Relaxed structures: Fm-3m InTe(110) on P63/mmc BaAgP(10-12)

2 cells of InTe(110) on 1 of BaAgP(10-12), with [1-10] along [1-210]; the film is strained by +2.3% and −4.9% in the plane and +0.9% along its normal. The learned potential PET-MAD placed the film on the substrate, for up to three pairs of terminations. DFT then relaxed up to 6 Å on each side of the interface, with the rest of the substrate held and the rest of the film rigid, and the same atoms of each slab alone.

The interface (16 Ag, 16 Ba, 12 In, 16 P and 12 Te atoms), relaxed in r2SCAN+rVV10:
72
Lattice="4.4837 0 0 0 11.7853 0 0 0 48" pbc="T T F"
Ag 2.244 2.497 6.538
Ba 2.244 5.826 6.543
P 0.003 8.078 6.514
Ba 4.481 11.404 6.825
P 0.002 3.055 7.189
Ag 2.246 9.007 7.187
Ag 0.003 4.906 9.088
P 2.244 10.854 9.123
Ba 2.24 2.372 9.748
Ba 4.483 8.237 9.695
P 2.243 5.676 10.128
Ag 0.004 11.634 10.164
P 0 1.511 12.11
Ag 2.242 7.404 12.11
Ba 0 4.884 12.597
Ba 2.242 10.777 12.597
Ag 2.242 2.364 13.083
P 0 8.257 13.083
P 2.242 4.07 15.03
Ag 0 9.963 15.03
Ba 0 1.55 15.517
Ba 2.242 7.443 15.517
Ag 0 4.923 16.004
P 2.242 10.816 16.004
Ag 2.242 0.736 17.951
P 0 6.629 17.951
Ba 2.242 4.109 18.438
Ba 0 10.002 18.438
P 0 1.589 18.925
Ag 2.242 7.482 18.925
Ag 0 3.295 20.872
P 2.242 9.188 20.872
Ba 2.242 0.775 21.359
Ba 0 6.668 21.359
P 2.242 4.148 21.846
Ag 0 10.041 21.846
P 0.002 11.708 23.793
Ag 2.24 5.813 23.865
Ba 4.479 3.33 24.237
Ba 2.248 9.165 24.268
Ag 2.246 0.784 24.728
P 4.483 6.644 24.849
P 2.23 2.615 26.54
Ag 0.003 8.315 26.808
Ba 0.021 11.735 27.157
Ba 2.21 5.805 27.348
P 2.244 9.352 27.465
Ag 4.474 3.081 27.575
In 2.944 9.189 29.883
Te 4.373 6.65 30.053
In 4.281 3.246 30.271
Te 4.284 0.005 30.534
Te 2.042 3.195 32.35
In 2.123 6.183 32.289
In 2.059 0.252 32.511
Te 2.021 9.12 32.68
Te 4.33 6.156 34.632
Te 4.316 0.254 34.69
In 4.307 3.216 34.825
In 4.236 9.084 34.785
In 2.08 0.261 36.789
In 2.08 6.153 36.789
Te 2.076 3.205 36.904
Te 2.076 9.098 36.904
Te 4.32 0.256 38.981
Te 4.32 6.148 38.981
In 4.338 3.202 39.455
In 4.338 9.094 39.455
In 2.079 0.266 41.058
In 2.079 6.158 41.058
Te 2.085 3.212 41.515
Te 2.085 9.105 41.515

The strained slab of Fm-3m InTe(110) alone (12 In and 12 Te atoms), relaxed in r2SCAN+rVV10:
24
Lattice="4.4837 0 0 0 11.7853 0 0 0 25.6" pbc="T T F"
Te 4.303 0.05 7.061
Te 4.296 6.347 7.063
In 4.296 3.199 7.31
In 4.3 9.092 7.827
In 2.066 0.258 9.124
In 2.057 6.145 9.124
Te 2.051 3.202 9.526
Te 2.057 9.094 9.717
Te 4.295 0.261 11.678
Te 4.297 6.139 11.678
In 4.298 3.201 11.909
In 4.296 9.094 12.003
In 2.057 0.261 13.838
In 2.057 6.154 13.838
Te 2.053 3.206 13.954
Te 2.053 9.099 13.954
Te 4.298 0.256 16.031
Te 4.298 6.149 16.031
In 4.315 3.202 16.505
In 4.315 9.095 16.505
In 2.057 0.267 18.108
In 2.057 6.159 18.108
Te 2.063 3.213 18.564
Te 2.063 9.105 18.564
